Relaxed surfaces of TmNi3As2 (Pmmn)

Miller indices refer to the conventional cell with roughly a = 10.9 Å, b = 3.8 Å, c = 12.6 Å. A slab's termination, or an adsorbate's site, needn't be the most stable one. Unless it was free, the lattice is the bulk crystal's, which may come from another functional.

A (312) slab (60 As, 90 Ni and 30 Tm atoms), relaxed in r2SCAN+rVV10:
180
Lattice="14.7057 0 0 -5.9419 14.5038 0 0 0 26.455" pbc="T T F"
As 4.983 13.173 7.464
As 7.18 8.189 7.577
As 10.185 10.617 7.694
As 9.03 3.125 7.819
As 11.881 5.644 7.89
As 0.162 8.312 7.94
Tm 7.173 11.09 8.13
Ni -1.321 3.907 8.215
Ni 10.406 1.009 8.3
Ni 7.709 1.375 8.346
Tm 9.059 5.974 8.318
Ni 1.643 6.583 8.265
Ni 6.951 3.876 8.493
As 0.87 4.402 8.531
Ni 5.983 6.454 8.516
Tm -2.63 8.516 8.472
Ni 5.161 8.89 8.478
Ni 4.038 11.314 8.473
Ni 2.888 13.569 8.465
Ni 6.771 14.132 8.491
Ni 3.36 1.506 8.61
Tm 3.815 4.305 8.557
Ni 9.108 8.845 8.58
Tm 0.606 1.26 8.698
Ni -2.634 11.567 8.713
Ni -4.984 12.625 8.655
As 12.525 1.879 8.812
As 5.549 2.026 8.752
Ni -0.216 10.511 8.771
Tm -0.267 13.569 8.834
Ni 10.963 3.681 8.911
Ni -0.771 6.276 8.934
As 3.743 7.154 8.855
As 1.769 11.606 8.885
Ni 2.104 9.085 9.063
As -3.123 13.85 9.053
As 8.955 0.752 10.122
As 8.018 13.02 10.107
As 7.042 5.344 10.224
Ni 11.507 5.906 10.21
As 5.193 10.393 10.197
Ni 1.812 3.191 10.264
Ni -0.232 8.469 10.307
Ni 8.594 3.173 10.439
As 10.026 7.778 10.378
As -1.714 10.41 10.487
Tm 5.089 13.271 10.488
Tm 7.114 8.207 10.634
Ni 13.394 0.727 10.748
Ni 5.681 3.533 10.672
Ni 6.741 1.216 10.772
Ni 10.976 1.804 10.764
Ni 4.822 6.059 10.75
Ni 3.93 8.53 10.817
Tm 10.034 10.741 10.76
Ni 2.964 11 10.825
Ni 1.907 13.307 10.799
Tm -1.165 3.711 10.894
Tm 1.683 6.317 10.88
Ni 7.127 11.142 11.032
Ni -2.171 12.733 10.983
Ni -4.607 13.8 10.954
Tm 3.684 1.251 11.178
As 10.589 4.074 11.296
Ni 8.998 5.869 11.319
As -1.261 6.643 11.262
As 3.538 4.17 11.385
Ni -2.69 8.518 11.401
As 1.678 9.195 11.425
Ni 0.223 11.393 11.422
As 0.762 1.535 11.511
As -0.248 13.821 11.64
As 7.045 2.915 12.427
As 11.967 0.641 12.587
As 5.07 7.54 12.589
Ni 9.468 8.183 12.617
As 3.21 12.517 12.612
Ni 6.523 5.406 12.774
As 8.031 10.041 12.793
Ni -2.217 10.825 12.773
As -3.773 12.634 12.807
Tm 9.062 0.935 12.971
Ni -0.291 5.586 12.981
Ni 11.454 2.868 13.117
Ni 8.987 3.976 13.097
Ni 3.691 5.75 13.095
Tm 5.125 10.372 13.11
Tm 8.039 12.983 13.108
Ni 4.827 3.375 13.182
Ni 2.867 8.239 13.187
Ni 5.918 1.027 13.273
Ni 13.996 1.534 13.338
Tm 11.469 5.923 13.347
Tm -0.322 8.534 13.345
Ni 1.936 10.666 13.268
Ni 1.757 0.426 13.358
Ni 1.112 13.156 13.36
Tm 1.683 3.467 13.484
Ni 5.093 13.32 13.474
As 8.575 6.271 13.648
Ni 7.02 8.081 13.682
As -3.229 8.864 13.662
Ni -1.72 13.5 13.681
As 1.592 6.389 13.843
Ni 10.041 10.722 13.838
As -1.222 3.761 13.868
As -0.267 11.366 13.866
As 3.699 1.487 14.028
As 5.051 5.084 14.815
As 9.983 2.867 14.944
Ni 4.58 7.513 15.033
As 3.124 9.71 15.03
As 7.207 0.232 15.07
Ni 7.493 10.387 15.054
Ni -4.196 13.037 15.136
As 0.156 0.328 15.159
As 6.064 12.263 15.193
Tm 7.06 3.151 15.277
Ni -2.324 7.763 15.423
Ni 9.41 5.106 15.501
Ni 6.974 6.173 15.472
Tm 11.909 0.691 15.561
Ni 1.838 7.905 15.63
Ni 0.873 10.376 15.638
Tm 3.12 12.589 15.575
Ni -0.232 2.598 15.691
Ni 4.003 3.185 15.683
Ni 12.056 3.674 15.707
Ni 2.896 5.599 15.655
Tm 9.474 8.165 15.695
Ni -0.02 12.846 15.704
Ni 5.063 0.869 15.783
Tm -2.311 10.698 15.821
Ni 2.15 1.229 16.016
Tm -0.286 5.634 15.967
As 6.517 8.496 15.968
Ni 5.035 10.437 16.148
As 9.483 11.128 16.077
Ni 8.932 1.21 16.191
Ni 8.001 12.999 16.245
As -2.239 13.561 16.231
As 1.79 3.65 16.333
As 11.49 5.885 16.348
As -0.391 8.512 16.258
As 7.926 5.056 17.402
Ni 2.699 9.821 17.392
Ni -0.219 0.72 17.544
Ni 5.573 12.629 17.521
As 12.925 2.523 17.643
Tm 5.069 5.337 17.621
As 3.033 7.299 17.57
As 1.06 11.752 17.6
As 5.196 2.376 17.703
Ni 7.437 7.338 17.742
Ni 5.018 8.395 17.684
Ni 7.385 2.896 17.845
Tm 10.138 3.141 17.757
Ni 9.787 6.28 17.8
As 9.874 0 17.924
Tm 6.929 0.097 17.898
Ni 10.4 10.061 17.875
Ni -1.181 12.452 17.939
Ni 3.794 0.526 17.962
Ni 12.737 4.773 17.964
Ni 1.914 5.337 17.99
Ni 0.765 7.592 17.982
Ni -0.358 10.016 17.977
Tm 7.432 10.389 17.983
Ni 3.036 3.027 18.109
Tm -4.256 12.932 18.137
Ni 12.065 0.495 18.24
Ni 0.339 3.392 18.155
Ni 3.159 12.323 18.189
Tm -2.371 7.816 18.325
As 4.641 10.593 18.515
As 1.714 1.276 18.636
As 7.627 13.262 18.565
As 9.323 8.288 18.761
As -2.377 10.716 18.878
As -0.181 5.732 18.991

A (014) slab (60 As, 90 Ni and 30 Tm atoms), relaxed in r2SCAN+rVV10:
180
Lattice="10.7051 0 0 0 19.7741 0 0 0 26.8031" pbc="T T F"
As 8.029 1.116 7.584
As 5.982 6.083 7.765
As 10.075 6.083 7.765
As 8.029 10.898 7.776
As 1.033 11.114 8.033
As 4.32 11.114 8.033
Ni 8.029 13.202 7.991
Tm 8.029 3.925 8.252
Tm 6.045 8.932 8.406
Tm 10.012 8.932 8.406
Ni 0.883 13.448 8.362
Ni 4.47 13.448 8.362
Ni 5.935 1.727 8.542
Ni 10.122 1.727 8.542
Ni 8.029 6.736 8.575
Ni 6.806 19.178 8.628
Ni 9.252 19.178 8.628
Ni 0.497 4.269 8.714
Ni 4.856 4.269 8.714
As 2.676 14.771 8.692
Ni 8.029 15.969 8.697
Tm 0.52 16.755 8.819
Tm 4.832 16.755 8.819
Ni 2.676 18.504 8.833
As 6.406 14.389 8.943
As 9.652 14.389 8.943
Ni 1.289 6.678 8.971
Ni 4.063 6.678 8.971
Tm 2.676 2.018 9.094
Ni 6.265 11.913 9.061
Ni 9.792 11.913 9.061
As 0.719 19.624 9.108
As 4.633 19.624 9.108
Ni 2.676 9.486 9.161
As 2.676 4.847 9.318
Ni 2.676 12.117 9.298
As 8.029 17.793 10.033
Ni 8.029 10.475 10.126
As 6.022 3.111 10.303
As 10.035 3.111 10.303
As 8.029 8.15 10.331
Ni 0.866 10.723 10.417
Ni 4.487 10.723 10.417
As 1.079 8.287 10.534
As 4.274 8.287 10.534
Ni 2.676 16.16 10.532
Tm 8.029 0.936 10.649
Ni 8.029 13.233 10.692
Tm 6.086 6.028 10.783
Tm 9.971 6.028 10.783
Ni 6.702 15.874 10.829
Ni 9.356 15.874 10.829
Ni 5.903 18.49 10.902
Ni 10.154 18.49 10.902
Ni 0.607 1.275 11.064
Ni 4.746 1.275 11.064
Ni 8.029 3.814 11.06
Tm 0.765 13.784 11.104
Tm 4.588 13.784 11.104
Ni 1.38 3.879 11.171
Ni 3.972 3.879 11.171
Ni 2.676 6.363 11.27
As 6.414 11.489 11.434
As 9.644 11.489 11.434
Tm 2.676 18.907 11.399
Ni 6.236 9.111 11.524
Ni 9.821 9.111 11.524
As 2.676 11.657 11.584
As 0.731 16.655 11.677
As 4.622 16.655 11.677
Ni 2.676 9.367 11.793
As 2.676 2.008 11.945
As 8.029 14.843 12.497
Ni 8.029 7.532 12.588
As 6.037 0.17 12.726
As 10.021 0.17 12.726
As 8.029 5.197 12.808
Ni 0.893 7.698 12.819
Ni 4.459 7.698 12.819
As 1.035 5.33 12.95
As 4.318 5.33 12.95
Tm 8.029 17.728 13.023
Ni 8.029 10.332 13.059
Tm 6.053 3.068 13.217
Tm 10.004 3.068 13.217
Ni 6.725 12.962 13.175
Ni 9.333 12.962 13.175
Ni 2.676 13.082 13.27
Ni 5.926 15.532 13.301
Ni 10.131 15.532 13.301
Ni 8.029 0.8 13.533
Ni 0.574 18.124 13.502
Ni 4.779 18.124 13.502
Ni 1.372 0.92 13.628
Ni 3.981 0.92 13.628
Tm 0.701 10.814 13.586
Tm 4.652 10.814 13.586
Ni 2.676 3.55 13.744
Tm 2.676 15.929 13.78
As 6.387 8.552 13.853
As 9.67 8.552 13.853
Ni 6.246 6.184 13.984
Ni 9.812 6.184 13.984
As 2.676 8.685 13.995
As 0.685 13.712 14.077
As 4.668 13.712 14.077
Ni 2.676 6.351 14.215
As 2.676 18.814 14.306
As 8.029 11.874 14.858
Ni 8.029 4.515 15.01
As 6.083 17.002 15.126
As 9.974 17.002 15.126
As 8.029 2.225 15.219
Ni 0.884 4.771 15.279
Ni 4.469 4.771 15.279
As 1.061 2.393 15.369
As 4.291 2.393 15.369
Tm 8.029 14.75 15.404
Ni 8.029 7.519 15.534
Ni 6.733 10.003 15.632
Ni 9.325 10.003 15.632
Tm 6.117 0.099 15.699
Tm 9.94 0.099 15.699
Ni 2.676 10.069 15.743
Ni 5.96 12.608 15.739
Ni 10.098 12.608 15.739
Ni 0.551 15.166 15.901
Ni 4.802 15.166 15.901
Tm 0.734 7.854 16.02
Tm 4.619 7.854 16.02
Ni 1.349 17.782 15.974
Ni 4.003 17.782 15.974
Ni 2.676 0.649 16.112
Tm 2.676 12.946 16.154
As 6.431 5.595 16.27
As 9.626 5.595 16.27
Ni 8.029 17.496 16.271
Ni 6.218 3.16 16.386
Ni 9.839 3.16 16.386
As 2.676 5.732 16.472
As 0.67 10.771 16.5
As 4.683 10.771 16.5
Ni 2.676 3.407 16.677
As 2.676 15.863 16.77
Ni 8.029 1.766 17.505
As 8.029 9.035 17.485
Ni 8.029 4.396 17.642
Ni 0.913 1.97 17.743
Ni 4.44 1.97 17.743
Tm 8.029 11.864 17.709
As 6.072 14.032 17.695
As 9.986 14.032 17.695
Ni 6.642 7.205 17.832
Ni 9.416 7.205 17.832
As 1.053 19.267 17.86
As 4.299 19.267 17.86
Ni 8.029 15.152 17.97
Tm 5.873 16.901 17.984
Tm 10.185 16.901 17.984
Ni 5.85 9.613 18.089
Ni 10.208 9.613 18.089
Ni 2.676 17.687 18.106
As 8.029 18.886 18.111
Ni 2.676 7.147 18.228
Ni 1.453 14.479 18.175
Ni 3.899 14.479 18.175
Ni 0.583 12.155 18.261
Ni 4.77 12.155 18.261
Ni 6.235 0.434 18.441
Ni 9.822 0.434 18.441
Tm 0.693 4.95 18.397
Tm 4.66 4.95 18.397
Tm 2.676 9.957 18.551
Ni 2.676 0.68 18.812
As 6.385 2.769 18.77
As 9.672 2.769 18.77
As 2.676 2.985 19.027
As 0.63 7.799 19.038
As 4.723 7.799 19.038
As 2.676 12.766 19.219

A (001) slab (12 As, 18 Ni and 6 Tm atoms), relaxed in r2SCAN+rVV10:
36
Lattice="3.8162 0 0 0 10.7051 0 0 0 27.3158" pbc="T T F"
Tm 2.862 8.029 7.95
As 0.954 6.036 8.521
As 0.954 10.022 8.521
Ni 2.862 0.493 8.636
Ni 2.862 4.859 8.636
As 2.862 2.676 9.28
Ni 0.954 8.029 9.842
Ni 0.954 1.398 10.007
Ni 0.954 3.954 10.007
Tm 2.862 6.101 11.023
Tm 2.862 9.956 11.023
Ni 2.862 2.676 11.645
As 0.954 8.029 12.086
As 0.954 1.019 12.264
As 0.954 4.334 12.264
Ni 2.862 8.029 13.469
Ni 2.862 0.885 13.663
Ni 2.862 4.467 13.663
Ni 0.954 6.238 13.652
Ni 0.954 9.82 13.652
Ni 0.954 2.676 13.847
As 2.862 6.371 15.052
As 2.862 9.686 15.052
As 2.862 2.676 15.23
Ni 0.954 8.029 15.671
Tm 0.954 0.749 16.293
Tm 0.954 4.604 16.293
Ni 2.862 6.751 17.308
Ni 2.862 9.307 17.308
Ni 2.862 2.676 17.474
As 0.954 8.029 18.035
Ni 0.954 5.846 18.68
Ni 0.954 10.212 18.68
As 2.862 0.683 18.795
As 2.862 4.669 18.795
Tm 0.954 2.676 19.366

A (213) slab (60 As, 90 Ni and 30 Tm atoms), relaxed in r2SCAN+rVV10:
180
Lattice="13.1473 0 0 -6.5011 15.6493 0 0 0 27.3833" pbc="T T F"
As 11.447 3.253 7.523
As 0.441 14.614 7.921
As 5.132 15.103 7.949
Ni -0.365 1.483 8.004
As 6.184 6.137 8.071
As 2.239 6.848 8.058
Ni 4.44 7.674 8.115
Ni -0.848 10.784 8.074
Ni 10.266 1.326 8.153
Tm 1.076 4.295 8.166
As 6.036 2.501 8.288
Tm 7.588 8.645 8.349
Ni 2.799 14.623 8.44
Ni 7.787 1.026 8.538
As -2.968 10.203 8.542
Ni 3.967 5.361 8.626
Tm 8.787 3.847 8.698
Ni 8.202 11.343 8.715
As 9.997 6.575 8.78
Ni 1.124 12.677 8.843
As 4.791 9.748 8.919
Tm -1.839 13.097 8.925
Ni -1.543 4.98 8.991
Ni 5.428 0.315 9.129
As 1.542 1.732 9.231
Ni 3.098 11.236 9.153
Tm -0.335 7.722 9.299
As 0.941 10.404 9.323
Tm 5.647 12.598 9.29
Ni -3.658 15.521 9.254
As -4.761 13.501 9.385
Ni 3.962 2.502 9.456
Ni 2.543 8.699 9.533
Ni -6.229 15.351 9.6
Ni 6.018 4.392 9.693
Ni 7.837 6.335 9.805
As 9.259 1.223 10.228
Ni -3.069 8.47 10.157
Ni 4.384 15.242 10.207
Ni 2.173 6.056 10.33
As 3.013 13.215 10.341
Tm 12.023 2.422 10.43
Ni -1.434 10.442 10.447
Ni 1.24 14.796 10.402
Ni 6.419 9.993 10.491
As 0.035 5.125 10.643
As 3.877 4.456 10.74
Tm 5.104 7.209 10.698
Ni 1.719 3.414 10.858
As 4.039 0.578 11.006
As 7.87 8.301 11.119
Ni 0.383 12.17 11.054
Tm 6.602 1.893 11.182
Tm -4.256 11.057 11.181
Ni -0.995 14.482 11.238
As 7.731 4.577 11.325
Ni -3.447 14.045 11.365
Ni 9.355 3.043 11.529
Ni 0.728 9.503 11.494
Ni 7.251 13.705 11.523
Tm 10.466 5.819 11.613
Ni 1.644 0.673 11.732
Tm 3.467 10.6 11.74
As -1.848 12.366 11.679
As 2.366 7.863 11.766
As -1.468 8.526 11.839
As 5.913 15.547 11.841
As 6.143 11.678 11.992
Ni 0.212 6.946 12.106
Ni 4.658 13.524 12.109
Ni 3.815 2.542 12.2
Ni 5.594 4.557 12.341
Ni 2.118 13.261 12.548
Ni 7.705 6.543 12.635
As 0.664 15.061 12.728
Ni -0.043 4.201 12.791
Ni 9.499 8.551 12.804
Tm 9.825 0.548 12.994
As 1.649 2.634 13.148
As 10.968 3.25 13.09
As 0.944 11.208 13.123
Tm 2.797 5.329 13.244
Ni -0.495 1.617 13.337
Ni 3.956 8.073 13.315
Ni -1.555 10.433 13.251
Ni -0.43 13.095 13.367
As -4.615 14.397 13.378
As 5.545 6.526 13.571
Tm 6.624 9.266 13.577
Ni 7.606 12.249 13.73
Ni -3.03 12.655 13.653
As 5.532 2.728 13.812
Tm -2.048 15.638 13.806
Ni -1.575 7.638 14.046
As -3.956 10.506 14.006
Ni 5.006 11.809 14.016
Ni 7.121 1.182 14.069
Tm 8.28 3.925 14.14
Ni 6.131 14.471 14.132
As 9.427 6.621 14.235
As 0.109 6.005 14.294
As 3.632 13.696 14.26
Tm 1.252 8.706 14.39
Ni 1.578 0.704 14.58
Ni -2.027 5.054 14.593
Ni 3.372 2.712 14.748
As 3.912 9.843 14.656
Ni 2.458 11.643 14.836
Ni 5.483 4.698 15.042
Ni 7.262 6.713 15.183
Ni 10.865 2.309 15.277
Ni -0.082 11.38 15.274
As -1.567 13.226 15.391
As 12.545 0.729 15.544
As -1.337 9.357 15.542
As 8.711 1.392 15.617
Tm 1.109 14.303 15.644
Ni 9.433 8.582 15.651
As 6.424 12.538 15.704
Tm 0.611 3.436 15.77
Ni 1.722 6.211 15.854
Ni -2.675 11.199 15.861
Ni 3.847 15.401 15.889
Ni 8.022 10.859 16.018
As 3.346 4.678 16.059
Ni 5.571 10.422 16.146
Tm 4.475 7.362 16.201
Tm -4.316 13.847 16.203
As 3.206 0.953 16.264
Ni 4.193 12.734 16.329
As 7.038 8.677 16.377
Ni 9.358 5.841 16.525
As 7.2 4.798 16.643
Tm 5.973 2.046 16.685
As 11.042 4.13 16.74
Ni 6.01 14.462 16.937
Ni -1.843 14.911 16.893
Tm -0.946 6.832 16.954
Ni 3.336 10.108 16.981
As 1.562 11.689 17.042
Ni 8.904 3.199 17.054
Ni 0.999 0.784 17.226
As 1.818 8.031 17.156
Ni 0.192 9.662 17.177
Ni 3.24 2.919 17.579
Ni 5.059 4.862 17.691
Ni -2.343 9.553 17.783
Ni 8.534 0.555 17.85
Ni 7.115 6.752 17.927
As -3.81 11.403 17.998
Tm 11.412 1.533 18.085
Ni 8.234 9.383 18.13
Tm -1.071 12.306 18.094
As 3.635 14.5 18.06
As 9.535 7.523 18.152
Ni 1.477 13.668 18.23
Ni 5.649 8.939 18.255
Ni -0.527 4.275 18.392
Tm 6.415 11.807 18.458
Ni 3.452 12.227 18.541
As -0.215 15.156 18.465
As 1.08 2.679 18.603
Tm 2.29 5.408 18.686
Ni -3.626 13.561 18.668
Ni 7.11 3.894 18.757
Ni 3.29 8.229 18.845
As -5.604 14.701 18.842
Ni 1.777 10.28 18.943
Tm 3.489 0.609 19.034
As 5.041 6.754 19.096
Tm 10.001 4.959 19.218
Ni 0.811 7.928 19.23
Ni 6.637 1.581 19.268
As 8.838 2.406 19.325
As 4.893 3.118 19.313
Ni 5.424 14.12 19.31
Ni -1.705 7.772 19.379
As -0.556 9.801 19.435
As 4.134 10.289 19.462
As -0.37 6.002 19.86

A (212) slab (48 As, 72 Ni and 24 Tm atoms), relaxed in r2SCAN+rVV10:
144
Lattice="13.1473 0 0 4.4308 14.0223 0 0 0 26.9468" pbc="T T F"
As 13.581 13.524 7.724
As 2.297 6.332 8.098
As 11.525 6.882 8.132
Ni 13.637 7.802 8.082
Tm 3.207 9.115 8.068
As 7.917 3.17 8.244
Ni 14.958 11.843 8.379
As 8.324 13.01 8.505
Tm 10.559 4.318 8.725
Ni 12.422 11.75 8.666
Tm 6.63 0.409 8.768
Ni 9.327 1.49 8.789
Ni 13.368 5.488 8.835
As 13.779 9.92 8.795
Ni 9.966 11.511 9.153
Ni 11.557 8.955 9.316
Ni 9.521 7.176 9.356
As 16.885 12.484 9.44
Ni 7.813 5.166 9.461
Ni 7.507 11.052 9.542
Ni 6.125 3.256 9.631
Ni 3.956 6.766 9.596
As 9.107 9.404 9.592
Ni 3.772 0.909 9.715
Ni 6.161 13.175 9.731
Ni 4.986 10.622 9.837
Tm 6.705 8.01 9.939
Ni 13.119 2.891 9.978
Tm 2.869 4.116 10.14
As 11.062 1.908 10.193
As 5.59 5.361 10.251
As 1.682 1.423 10.446
Ni 15.578 10.518 10.366
Ni 11.64 6.447 10.525
Tm 14.366 7.617 10.643
Tm 14.298 13.316 10.638
As 3.97 8.739 10.673
As 11.523 12.214 10.69
Ni 12.738 0.35 10.827
As 13.243 4.869 11.035
As 9.454 5.586 11.023
Ni 12.983 10.407 10.975
As 5.482 1.654 11.095
Tm 8.353 2.844 11.298
Ni 10.388 10.239 11.392
Ni 11.089 3.965 11.501
As 6.294 11.6 11.481
Tm 8.838 12.943 11.488
Ni 7.131 0.193 11.666
As 11.781 8.433 11.688
Ni 7.917 9.901 11.813
Ni 7.246 5.811 11.922
Ni 3.353 1.769 12.118
Ni 5.487 3.824 12.078
Ni 9.324 7.692 12.08
Ni 3.894 11.901 12.091
Ni 5.387 9.618 12.311
Ni 6.067 13.771 12.348
Ni 10.958 1.474 12.519
Ni 1.72 5.353 12.494
As 14.617 11.096 12.475
Tm 4.397 6.605 12.634
Ni 15.943 9.201 12.64
As 6.945 7.924 12.758
Tm 13.738 2.627 12.922
As 3.324 3.887 13.039
As 8.795 0.65 13.135
Ni 13.399 9.149 13.194
As 17.043 13.998 13.239
Ni 9.319 5.069 13.329
Tm 12.143 6.191 13.433
As 9.381 10.818 13.43
As 14.844 7.336 13.517
Tm 12.081 11.963 13.514
Ni 14.905 13.084 13.618
As 7.181 4.156 13.708
As 10.999 3.482 13.812
Ni 10.826 9.005 13.753
As 3.322 0.244 13.908
Tm 6.056 1.504 14.025
As 4.132 10.23 14.189
Ni 8.281 8.953 14.307
Tm 6.68 11.549 14.313
Ni 8.836 2.657 14.428
As 9.607 7.057 14.472
Ni 9.357 12.801 14.453
Ni 5.01 4.383 14.599
Ni 5.69 8.536 14.635
Ni 3.293 2.362 14.829
Ni 1.16 0.308 14.869
Ni 7.183 6.253 14.856
Ni 14.9 10.462 14.867
Ni 16.978 12.342 15.025
Ni 3.16 8.252 15.134
Ni 12.663 3.939 15.28
As 12.443 9.721 15.259
Ni 8.704 0.167 15.446
Tm 2.239 5.211 15.458
As 4.783 6.554 15.466
Tm 11.441 1.287 15.649
Ni 13.836 7.914 15.555
As 1.165 2.477 15.852
As 14.77 12.568 15.924
As 10.981 13.285 15.912
Ni 11.241 7.747 15.972
Ni 7.055 3.781 16.119
Tm 9.926 4.837 16.309
As 12.702 5.939 16.257
As 7.107 9.414 16.274
Tm 9.858 10.537 16.304
Ni 12.584 11.707 16.422
As 4.964 2.708 16.501
Ni 8.646 7.636 16.58
As 5.487 12.793 16.696
Tm 3.777 0.015 16.807
As 8.731 2.223 16.754
Ni 6.674 1.241 16.969
Tm 4.372 10.143 17.008
Ni 6.091 7.532 17.11
Ni 2.874 3.222 17.231
Ni 4.916 4.979 17.216
Ni 0.521 0.875 17.315
Ni 3.57 7.102 17.405
As 15.117 8.75 17.355
Ni 7.121 11.387 17.351
As 7.339 5.67 17.507
Ni 16.411 12.988 17.486
Ni 12.667 9.199 17.631
Ni 14.704 10.977 17.591
Ni 14.259 6.642 17.793
Ni 10.856 12.666 18.112
Ni 10.467 2.641 18.158
Tm 13.163 3.723 18.178
As 10.445 8.233 18.152
Tm 13.665 13.835 18.222
Ni 11.803 6.404 18.281
As 2.753 5.143 18.442
Ni 9.266 6.311 18.568
As 11.877 0.961 18.703
As 12.699 11.272 18.815
As 8.78 11.822 18.849
Tm 7.87 9.038 18.879
Ni 10.587 10.352 18.865
As 10.643 4.63 19.223

A (203) slab (48 As, 72 Ni and 24 Tm atoms), relaxed in r2SCAN+rVV10:
144
Lattice="3.8162 0 0 0 40.7849 0 0 0 28.6507" pbc="T T F"
As 0.954 40.66 7.622
As 0.954 31.992 7.7
Tm 2.862 1.931 8.049
Ni 0.954 38.434 8.183
Ni 2.862 27.144 8.28
Ni 0.954 4.472 8.376
Ni 2.862 32.907 8.434
As 2.862 37.288 8.544
As 0.954 6.777 8.558
As 0.954 21.562 8.558
Tm 0.954 35.195 8.645
Ni 0.954 25.695 8.846
Ni 2.862 39.883 8.825
Ni 0.954 19.249 8.874
As 0.954 28.122 8.868
Ni 2.862 7.697 9.362
As 2.862 12.012 9.441
As 2.862 18.113 9.406
Ni 2.862 23.006 9.479
Tm 2.862 30.294 9.486
Tm 0.954 9.86 9.578
Ni 2.862 20.523 9.717
Ni 0.954 16.888 9.754
Ni 0.954 0.462 9.933
As 0.954 2.876 9.921
Ni 0.954 32.611 10.053
Ni 2.862 14.181 10.243
Tm 2.862 5.079 10.399
As 0.954 24.166 10.509
As 2.862 33.954 10.457
Ni 2.862 36.179 10.621
Ni 0.954 12.643 10.735
Tm 2.862 26.447 10.785
Ni 2.862 1.988 10.932
Ni 0.954 21.835 10.884
Tm 0.954 38.299 10.872
Ni 0.954 7.259 10.988
As 0.954 15.049 11.144
Ni 0.954 28.785 11.081
As 2.862 40.455 11.123
Ni 2.862 16.556 11.341
As 2.862 8.673 11.404
Ni 2.862 11.031 11.605
Tm 0.954 18.867 11.673
As 0.954 30.965 11.676
Ni 2.862 23.419 11.903
As 2.862 21.094 11.995
Ni 2.862 32.306 12.082
Ni 0.954 3.215 12.264
As 0.954 5.541 12.524
Tm 0.954 34.73 12.532
Ni 0.954 0.571 12.574
Ni 0.954 9.284 12.619
Ni 0.954 24.981 12.739
As 2.862 36.981 12.731
As 0.954 27.349 12.81
As 0.954 11.603 12.855
Tm 2.862 13.869 13.061
Ni 2.862 39.302 13.125
As 2.862 2.22 13.239
Ni 2.862 7.19 13.244
Ni 0.954 16.201 13.171
Tm 2.862 29.519 13.338
Ni 2.862 4.547 13.508
As 2.862 17.526 13.528
Ni 2.862 19.769 13.782
Ni 2.862 26.496 13.85
Ni 0.954 31.839 13.872
Tm 0.954 22.071 13.99
As 2.862 24.23 14.036
Ni 0.954 37.553 13.997
As 2.862 33.274 14.216
As 0.954 39.866 14.435
As 0.954 8.125 14.615
Tm 2.862 10.285 14.661
Ni 2.862 35.587 14.654
Ni 2.862 0.516 14.779
Ni 0.954 5.86 14.801
Ni 0.954 12.586 14.869
As 0.954 14.829 15.122
Ni 0.954 27.808 15.143
Tm 0.954 2.837 15.313
Ni 0.954 25.166 15.407
As 0.954 30.136 15.412
Ni 2.862 16.155 15.48
Ni 0.954 33.838 15.526
Tm 0.954 18.486 15.59
As 2.862 5.007 15.841
As 2.862 20.753 15.796
Ni 2.862 7.375 15.912
As 0.954 36.159 15.919
Ni 2.862 23.072 16.031
As 2.862 26.814 16.127
Ni 2.862 31.784 16.077
Tm 2.862 38.41 16.119
Ni 2.862 29.141 16.386
Ni 0.954 0.049 16.569
Ni 0.954 8.937 16.748
As 0.954 11.261 16.655
As 2.862 1.39 16.975
Tm 2.862 13.489 16.977
Ni 0.954 21.324 17.045
As 0.954 23.682 17.246
Ni 0.954 15.799 17.309
As 2.862 17.306 17.507
As 0.954 32.685 17.527
Ni 2.862 3.57 17.57
Ni 2.862 25.096 17.663
Ni 0.954 30.368 17.719
Ni 2.862 10.521 17.767
Tm 2.862 34.841 17.778
Tm 0.954 5.908 17.866
Ni 2.862 19.713 17.916
Ni 0.954 36.961 18.03
As 2.862 8.19 18.141
As 0.954 39.187 18.194
Tm 0.954 27.276 18.252
Ni 0.954 18.174 18.407
Ni 2.862 40.529 18.598
As 2.862 29.479 18.73
Ni 2.862 31.893 18.718
Ni 0.954 11.832 18.934
Ni 2.862 15.468 18.897
Tm 2.862 22.496 19.073
Tm 0.954 2.061 19.164
Ni 0.954 9.349 19.172
As 0.954 14.243 19.245
As 0.954 20.343 19.21
Ni 0.954 24.659 19.288
As 2.862 4.233 19.783
Ni 2.862 6.66 19.805
Ni 2.862 13.106 19.777
Ni 0.954 33.257 19.825
Tm 2.862 37.945 20.005
As 2.862 10.793 20.093
As 2.862 25.578 20.093
As 0.954 35.852 20.107
Ni 0.954 40.233 20.217
Ni 2.862 27.883 20.274
Ni 0.954 5.212 20.37
Ni 2.862 34.706 20.467
Tm 0.954 30.424 20.602
As 2.862 0.364 20.951
As 2.862 32.48 21.029
